Relaxed structures: Pm-3m Na3OCl(100) on Fm-3m SrS(100)

1 cell of Na3OCl(100) on 1 of SrS(100), with [001] along [011]; the film is strained by −3.9% and −3.9% in the plane and +1.8% along its normal. The learned potential PET-MAD placed the film on the substrate, for up to three pairs of terminations. DFT then relaxed up to 6 Å on each side of the interface, with the rest of the substrate held and the rest of the film rigid, and the same atoms of each slab alone.

The interface (5 Cl, 15 Na, 5 O, 6 S and 6 Sr atoms), relaxed in r2SCAN+rVV10:
37
Lattice="4.2603 0 0 0 4.2603 0 0 0 51.2" pbc="T T F"
S 0.004 0.003 6.776
Sr 2.134 2.133 6.822
Sr 0.005 0.004 9.763
S 2.133 2.134 9.779
S 0 0 12.786
Sr 2.13 2.13 12.786
Sr 0 0 15.798
S 2.13 2.13 15.798
Sr 2.141 2.126 18.815
S 0.01 4.256 18.782
Sr 0.021 4.254 21.773
S 2.152 2.123 21.92
Na 0.057 2.122 24.224
Na 2.163 4.249 24.22
O 0.032 4.252 24.198
Cl 2.161 2.122 26.492
Na 0.025 4.253 26.471
Na 0.03 2.121 28.73
Na 2.161 4.25 28.731
O 0.031 4.251 28.731
Cl 2.161 2.12 30.987
Na 0.031 4.251 30.986
Na 0.03 2.121 33.241
Na 2.161 4.25 33.241
O 0.031 4.251 33.241
Cl 2.161 2.12 35.497
Na 0.031 4.251 35.496
Na 0.03 2.121 37.752
Na 2.161 4.25 37.752
O 0.031 4.251 37.752
Cl 2.154 2.127 39.995
Na 0.027 4.245 39.998
Na 0.043 2.122 42.244
Na 2.163 4.242 42.241
O 0.033 4.253 42.25
Cl 2.151 2.126 44.396
Na 0.032 4.252 44.468

The strained slab of Pm-3m Na3OCl(100) alone (5 Cl, 15 Na and 5 O atoms), relaxed in r2SCAN+rVV10:
25
Lattice="4.2603 0 0 0 4.2603 0 0 0 34.56" pbc="T T F"
Na 2.193 4.243 6.965
O 0.064 4.241 7.342
Na 0.05 2.111 7.572
Cl 2.18 2.119 9.624
Na 0.076 4.237 9.608
Na 0.051 2.119 11.858
O 0.052 4.249 11.858
Na 2.182 4.247 11.858
Cl 2.182 2.118 14.114
Na 0.052 4.249 14.113
Na 0.051 2.119 16.368
O 0.052 4.249 16.369
Na 2.182 4.247 16.369
Cl 2.182 2.118 18.625
Na 0.052 4.249 18.624
Na 0.051 2.119 20.879
O 0.052 4.249 20.879
Na 2.182 4.247 20.879
Cl 2.175 2.125 23.122
Na 0.048 4.243 23.126
Na 0.065 2.119 25.372
Na 2.184 4.24 25.368
O 0.054 4.25 25.377
Cl 2.172 2.124 27.523
Na 0.053 4.249 27.595

The interface (5 Cl, 15 Na, 5 O, 6 S and 6 Sr atoms), relaxed in r2SCAN+rVV10:
37
Lattice="4.2603 0 0 0 4.2603 0 0 0 51.2" pbc="T T F"
S 0.004 0.003 6.532
Sr 2.134 2.133 6.577
Sr 0.005 0.004 9.519
S 2.133 2.134 9.535
S 0 0 12.541
Sr 2.13 2.13 12.541
Sr 0 0 15.554
S 2.13 2.13 15.554
S 4.253 0 18.551
Sr 2.123 2.13 18.562
Sr 4.248 4.259 21.541
S 2.117 2.13 21.553
Na 2.111 2.128 24.339
Cl 4.239 4.257 24.5
O 2.106 2.126 26.597
Na 4.236 2.115 26.626
Na 2.104 4.256 26.633
Cl 4.232 0 28.854
Na 2.109 2.132 28.864
Na 2.1 0.001 31.122
O 2.101 2.132 31.122
Na 4.231 2.13 31.122
Cl 4.23 0 33.378
Na 2.101 2.131 33.377
Na 2.1 0.001 35.633
O 2.101 2.132 35.633
Na 4.231 2.13 35.633
Cl 4.23 0 37.889
Na 2.101 2.131 37.888
Na 2.1 0.001 40.143
O 2.101 2.132 40.143
Na 4.231 2.13 40.144
Cl 4.226 0.005 42.427
Na 2.099 2.127 42.393
O 2.1 2.131 44.634
Na 2.104 0.001 44.703
Na 4.233 2.126 44.708

The strained slab of Pm-3m Na3OCl(100) alone (5 Cl, 15 Na and 5 O atoms), relaxed in r2SCAN+rVV10:
25
Lattice="4.2603 0 0 0 4.2603 0 0 0 33.6" pbc="T T F"
Na 2.087 2.135 6.624
Cl 4.215 0.007 6.67
Na 2.086 0.005 8.864
O 2.087 2.136 8.853
Na 4.217 2.133 8.863
Cl 4.218 0.006 11.118
Na 2.088 2.134 11.111
Na 2.088 0.005 13.364
O 2.089 2.135 13.365
Na 4.219 2.134 13.365
Cl 4.218 0.004 15.621
Na 2.089 2.135 15.62
Na 2.088 0.005 17.875
O 2.089 2.135 17.875
Na 4.219 2.134 17.875
Cl 4.218 0.004 20.131
Na 2.089 2.135 20.13
Na 2.088 0.005 22.386
O 2.089 2.135 22.386
Na 4.219 2.134 22.386
Na 2.087 2.131 24.635
Cl 4.215 0.008 24.669
Na 2.092 0.005 26.945
O 2.088 2.134 26.877
Na 4.221 2.129 26.95
